Relaxed surfaces of In2Mn2O7 (Fd-3m)

Miller indices refer to the conventional cell with roughly a = 9.7 Å. A slab's termination, or an adsorbate's site, needn't be the most stable one. Unless it was free, the lattice is the bulk crystal's, which may come from another functional.

A (111) slab (8 In, 8 Mn and 28 O atoms, net moment 24 μB), relaxed in r2SCAN with the first 19 atoms held:
44
Lattice="6.8724 0 0 -3.4362 5.9517 0 0 0 24.1598" pbc="T T F"
O 5.154 0.992 9.724
In 0 0 10.425
In 3.436 0 10.425
In -1.718 2.976 10.425
Mn 1.718 2.976 10.425
O -1.718 4.96 11.127
O 0.309 2.162 11.378
O 3.128 2.162 11.378
O 1.718 4.603 11.378
O 3.745 0.178 12.781
O 6.564 0.178 12.781
O 5.154 2.62 12.781
Mn 0 1.984 13.231
Mn 3.436 1.984 13.231
In -1.718 4.96 13.231
Mn 1.718 4.96 13.231
O 1.718 1.348 13.68
O 0.309 3.79 13.68
O 3.128 3.79 13.68
O 0.335 2.177 7.049
O 3.101 2.177 7.049
O 1.718 4.573 7.049
In 5.154 0.992 7.537
Mn 1.718 1.06 7.611
Mn 0.059 3.934 7.611
Mn 3.378 3.934 7.611
O -1.718 3.309 7.834
O -3.148 5.785 7.834
O -0.289 5.785 7.834
O 1.718 1.3 9.456
O 0.267 3.814 9.456
O 3.169 3.814 9.456
O -0.325 1.796 15.036
O 3.761 1.796 15.036
O 1.718 5.335 15.036
O -1.718 4.96 15.326
In 1.718 1.033 16.001
In 0.036 3.947 16.001
In 3.4 3.947 16.001
Mn 5.154 0.992 16.197
O 1.718 2.976 16.735
O 3.711 0.159 16.917
O 6.597 0.159 16.917
O 5.154 2.658 16.917

A (211) slab (24 In, 24 Mn and 84 O atoms, net moment 72 μB), relaxed in r2SCAN:
132
Lattice="6.8724 0 0 0 16.834 0 0 0 26.2434" pbc="T T F"
O 2.862 5.709 7.01
O 6.865 5.979 7.07
O 3.197 2.271 7.434
In 3.689 0.319 7.576
O 0.91 3.604 7.562
Mn 0.189 7.64 7.793
O 5.216 12.092 7.907
Mn 1.528 5.142 7.969
O 1.958 16.055 8.038
In 4.797 5.532 8.052
O 5.383 7.695 8.133
O 1.813 12.032 8.072
Mn 5.182 13.891 8.306
O 5.072 15.797 8.325
O 0.583 9.272 8.527
In 1.819 14.067 8.495
O 5.181 3.499 8.628
O 1.423 7.007 8.881
O 3.23 9.105 9.051
In 3.498 11.242 9.073
In 0.075 11.321 9.054
O 6.471 1.146 9.216
Mn 3.451 2.841 9.168
Mn 0.009 3.036 9.226
O 2.944 4.658 9.158
O 6.779 13.683 9.235
O 3.688 13.581 9.321
O 0.395 4.853 9.454
O 3.736 1.014 9.59
O 1.705 2.393 9.825
In 1.485 0.184 9.925
Mn 1.719 8.61 9.975
Mn 5.232 0.04 10.11
O 5.277 10.516 10.146
O 4.973 6.254 10.204
In 4.913 8.397 10.23
O 1.608 10.327 10.509
O 1.805 14.57 10.647
O 6.653 15.906 10.727
O 6.523 3.187 11.02
O 3.956 15.814 10.985
O 3.731 3.234 11.056
O 0.186 7.997 11.145
Mn 0.081 14.111 11.143
Mn 3.513 14.042 11.18
In 3.426 5.48 11.282
In 6.709 5.717 11.292
O 2.888 7.849 11.295
O 3.174 12.153 11.336
O 0.392 12.287 11.293
O 5.229 13.559 11.706
O 5.28 0.908 11.78
O 1.727 0.647 12.053
In 1.711 2.771 12.09
Mn 1.7 11.253 12.094
In 5.18 11.286 12.06
Mn 5.162 2.75 12.156
O 1.624 4.914 12.171
O 5.008 8.834 12.477
O 5.145 4.606 12.558
O 0.211 10.317 12.889
O 3.209 14.477 12.949
O 0.313 14.626 12.909
O 3.001 10.197 12.954
In 3.515 16.782 12.972
Mn 6.731 8.466 13.079
Mn 3.295 8.368 13.165
In 0.079 0.052 13.271
O 3.749 2.208 13.335
O 6.645 2.357 13.295
O 6.437 6.637 13.289
O 3.647 6.517 13.354
O 1.709 12.228 13.686
O 1.572 8 13.766
Mn 5.137 5.581 14.149
O 5.06 11.92 14.072
Mn 1.726 14.084 14.087
In 1.744 5.548 14.183
In 5.147 14.063 14.154
O 5.163 16.187 14.19
O 1.793 3.275 14.538
O 1.844 15.926 14.463
O 6.61 4.681 14.908
O 6.324 8.985 14.949
O 3.828 4.547 14.95
In 3.273 11.117 14.952
In 6.863 11.354 14.961
Mn 3.518 2.723 15.1
Mn 0.076 2.792 15.063
O 3.622 8.837 15.098
O 0.295 13.6 15.188
O 3.086 13.647 15.224
O 0.519 1.02 15.258
O 3.217 0.928 15.516
O 5.241 2.264 15.596
O 5.045 6.507 15.734
In 1.477 8.437 16.014
O 1.536 10.58 16.039
O 1.84 6.318 16.098
Mn 1.796 16.794 16.133
Mn 5.155 8.224 16.269
In 4.921 16.65 16.318
O 5.141 14.441 16.418
O 0.3 15.82 16.654
O 3.831 11.981 16.79
O 0.252 3.253 16.922
O 3.343 3.151 17.008
Mn 3.446 13.798 17.017
O 3.035 15.688 17.027
O 6.38 12.176 17.086
Mn 0.015 13.993 17.076
In 3.511 5.513 17.19
In 0.062 5.592 17.171
O 6.666 7.729 17.192
O 4.859 9.827 17.363
O 1.745 13.335 17.615
In 5.256 2.767 17.748
O 4.019 7.562 17.717
O 1.636 1.037 17.918
Mn 1.746 2.943 17.937
O 1.946 9.139 18.11
O 5.394 0.779 18.205
O 5.249 4.802 18.172
In 1.361 11.302 18.192
O 1.78 4.742 18.337
Mn 4.965 11.692 18.275
Mn 3.626 9.193 18.45
O 4.346 13.23 18.681
In 0.253 16.515 18.667
O 6.633 14.563 18.81
O 3.428 10.855 19.174
O 6.298 11.125 19.233

A (111) slab (16 In, 16 Mn and 56 O atoms, net moment 49.7 μB), relaxed in r2SCAN with the first 38 atoms held:
88
Lattice="6.8724 0 0 0 11.9034 0 0 0 25.5626" pbc="T T F"
Mn 0 1.984 10.929
Mn 3.436 1.984 10.929
In 1.718 4.96 10.929
Mn 5.154 4.96 10.929
Mn 0 7.936 10.929
Mn 3.436 7.936 10.929
Mn 1.718 10.911 10.929
In 5.154 10.911 10.929
O 5.154 1.348 11.378
O 3.745 3.79 11.378
O 6.564 3.79 11.378
O 1.718 7.3 11.378
O 0.309 9.741 11.378
O 3.128 9.741 11.378
O 0.309 1.806 12.781
O 3.128 1.806 12.781
O 5.154 5.316 12.781
O 3.745 7.757 12.781
O 6.564 7.757 12.781
O 1.718 11.268 12.781
O 1.718 4.96 13.033
O 5.154 10.911 13.033
Mn 1.718 0.992 13.735
In 5.154 0.992 13.735
In 0 3.968 13.735
In 3.436 3.968 13.735
In 1.718 6.944 13.735
Mn 5.154 6.944 13.735
In 0 9.92 13.735
In 3.436 9.92 13.735
O 5.154 2.976 14.436
O 1.718 8.928 14.436
O 0.309 0.178 14.688
O 3.128 0.178 14.688
O 1.718 2.62 14.688
O 3.745 6.13 14.688
O 6.564 6.13 14.688
O 5.154 8.571 14.688
O 5.176 1.193 7.168
O 3.592 3.835 7.193
O 1.77 1.023 7.341
O 5.152 6.899 7.311
O 3.354 9.881 7.318
In 3.521 0.047 8.046
Mn 5.116 2.906 8.006
In 0.012 0.3 8.229
In 1.948 2.889 8.247
In 3.616 5.734 8.198
In 5.006 8.821 8.219
Mn 1.937 9.107 8.233
In 6.75 6.123 8.371
O 1.61 5.024 8.698
O 0.314 8.207 8.666
O 5.325 10.866 8.823
O 3.069 7.794 8.907
O 6.694 2.344 8.956
O 5.303 4.585 8.992
O 1.499 10.708 8.968
O 3.757 2.096 9.148
O 5.132 8.535 10.405
O 3.137 0.137 10.485
O 0.324 0.229 10.533
O 1.727 2.657 10.521
O 3.746 6.088 10.497
O 6.565 6.153 10.509
O 0.327 4.172 15.956
O 6.596 10.079 16.038
O 5.083 0.665 16.055
O 1.768 6.603 16.113
O 3.147 4.144 16.158
O 3.711 10.099 16.244
Mn 3.318 0.047 16.477
Mn 1.652 3 16.529
Mn 0.04 5.935 16.533
Mn 3.538 6 16.503
In 5.091 2.936 16.593
Mn 5.197 8.9 16.587
In 1.703 8.951 16.618
Mn 6.786 -0.001 16.657
O 3.051 1.803 17.039
O 0.188 1.886 16.999
O 5.195 5.276 17.015
O 1.708 11.303 17.038
O 3.799 7.721 17.116
O 6.661 7.753 17.09
O 6.106 11.346 18.079
O 0.831 5.193 18.248
O 1.436 4.049 18.252

A (331) slab (20 In, 20 Mn and 70 O atoms, net moment 60 μB), relaxed in r2SCAN with the first 42 atoms held:
110
Lattice="6.8724 0 0 3.4362 14.9781 0 0 0 25.3316" pbc="T T F"
O 5.154 5.488 10.715
Mn 3.436 4.73 10.893
Mn 6.872 4.73 10.893
Mn 5.154 12.219 10.893
In 8.591 12.219 10.893
O 1.718 3.972 11.072
O 3.745 11.107 11.472
O 6.564 11.107 11.472
O 5.154 1.607 11.629
O 1.718 1.182 11.73
In 0 0 12.008
In 3.436 0 12.008
O 3.128 6.236 11.987
O 7.181 6.236 11.987
Mn 1.718 7.489 12.008
In 5.154 7.489 12.008
O 3.128 8.742 12.03
O 7.181 8.742 12.03
O 8.591 13.796 12.287
O 5.154 13.371 12.387
O 3.745 3.871 12.544
O 6.564 3.871 12.544
O 8.591 11.006 12.944
In 1.718 2.759 13.123
Mn 5.154 2.759 13.123
Mn 3.436 10.248 13.123
Mn 6.872 10.248 13.123
O 5.154 9.49 13.302
O 3.745 1.647 13.702
O 6.564 1.647 13.702
O 1.718 7.125 13.859
O 5.154 6.701 13.959
In 3.436 5.518 14.238
In 6.872 5.518 14.238
O 3.745 11.754 14.216
O 6.564 11.754 14.216
Mn 5.154 13.007 14.238
In 8.591 13.007 14.238
O 3.745 14.261 14.26
O 6.564 14.261 14.26
O 1.718 4.336 14.517
O 5.154 3.911 14.617
O 5.154 5.09 7.236
O 1.718 5.461 7.161
O 3.63 10.373 7.518
O 6.678 10.373 7.518
O 3.803 12.808 7.526
O 6.506 12.808 7.526
In 8.591 11.569 7.599
Mn 5.154 11.461 7.67
O 1.718 2.795 7.786
In 3.455 3.966 7.759
In 6.854 3.966 7.759
O 5.154 2.414 7.894
O 3.172 7.659 8.041
O 7.137 7.659 8.041
Mn 1.718 6.677 8.443
O 5.154 14.861 8.536
In 5.154 6.609 8.642
O 8.591 13.507 8.675
Mn 3.505 14.129 8.724
Mn 6.804 14.129 8.724
O 3.104 5.561 9.282
O 7.204 5.561 9.282
O 5.154 11.071 9.412
In 3.372 9.314 9.519
In 6.937 9.314 9.519
O 8.591 10.662 9.534
O 3.735 0.706 9.699
O 6.574 0.706 9.699
In 1.718 1.924 9.679
Mn 5.154 1.987 9.689
O 3.74 3.191 9.866
O 6.569 3.191 9.866
O 5.154 8.272 10.008
O 8.591 7.864 10.12
O 3.695 13.317 10.318
O 6.613 13.317 10.318
O 3.117 9.356 14.771
O 7.192 9.356 14.771
O 1.718 1.486 15.21
In 5.154 8.42 15.257
Mn 3.437 0.726 15.4
Mn 6.872 0.726 15.4
Mn 8.591 8.357 15.406
O 8.591 14.974 15.572
O 3.264 7.16 15.985
O 7.044 7.16 15.985
O 5.154 12.538 16.044
O 8.591 12.136 16.087
In 1.718 3.273 16.419
Mn 5.154 3.429 16.441
O 3.762 2.254 16.488
O 6.547 2.254 16.488
In 3.417 10.948 16.556
In 6.892 10.948 16.556
O 3.545 4.611 16.805
O 6.763 4.611 16.805
O 5.154 9.804 16.783
O 8.591 9.495 16.893
O 3.792 14.789 17.005
O 6.517 14.789 17.005
Mn 3.425 6.26 17.53
Mn 6.884 6.26 17.53
Mn 5.154 13.564 17.46
In 8.591 13.711 17.473
O 5.154 6.54 17.951
O 1.718 6.223 18.098
O 3.609 12.565 18.075
O 6.7 12.565 18.075

A (110) slab (12 In, 12 Mn and 42 O atoms, net moment 36 μB), relaxed in r2SCAN with the first 22 atoms held:
66
Lattice="6.8724 0 0 0 9.7191 0 0 0 23.2391" pbc="T T F"
Mn 0 0 10.606
Mn 3.436 0 10.606
O 1.718 0.779 10.606
O 5.154 3.208 10.606
O 1.718 3.645 10.606
In 0 4.86 10.606
In 3.436 4.86 10.606
O 5.154 6.074 10.606
O 1.718 6.511 10.606
O 5.154 8.941 10.606
O 3.745 1.215 12.016
O 6.564 1.215 12.016
O 0.309 8.504 12.016
O 3.128 8.504 12.016
In 1.718 2.43 12.324
Mn 5.154 2.43 12.324
Mn 1.718 7.289 12.324
In 5.154 7.289 12.324
O 3.745 3.645 12.633
O 6.564 3.645 12.633
O 0.309 6.074 12.633
O 3.128 6.074 12.633
O 1.718 4.675 6.735
O 5.154 5.044 6.735
O 1.718 1.221 7.146
O 5.154 1.531 7.131
O 1.718 8.188 7.131
O 5.154 8.498 7.146
Mn 0 4.86 7.241
Mn 3.436 4.86 7.241
In 0 0 7.324
In 3.436 0 7.324
O 3.602 3.567 8.458
O 6.706 3.567 8.458
O 0.166 6.152 8.458
O 3.27 6.152 8.458
Mn 5.154 2.347 8.787
Mn 1.718 7.372 8.787
In 1.718 2.288 8.934
In 5.154 7.431 8.934
O 3.755 1.228 9.213
O 6.553 1.228 9.213
O 0.319 8.491 9.213
O 3.117 8.491 9.213
O 1.718 1.18 14.008
O 5.154 1.602 14.046
O 1.718 8.117 14.046
O 5.154 8.539 14.008
O 1.718 4.055 14.06
Mn 0 4.86 14.094
Mn 3.436 4.86 14.094
O 5.154 5.664 14.06
In 0 0 14.382
In 3.436 0 14.382
O 3.819 3.682 15.45
O 6.49 3.682 15.45
O 0.382 6.038 15.45
O 3.054 6.038 15.45
Mn 5.154 2.412 15.637
Mn 1.718 7.307 15.637
In 1.718 2.536 15.685
In 5.154 7.183 15.685
O 3.609 1.393 16.093
O 6.7 1.393 16.093
O 0.172 8.326 16.093
O 3.264 8.326 16.093
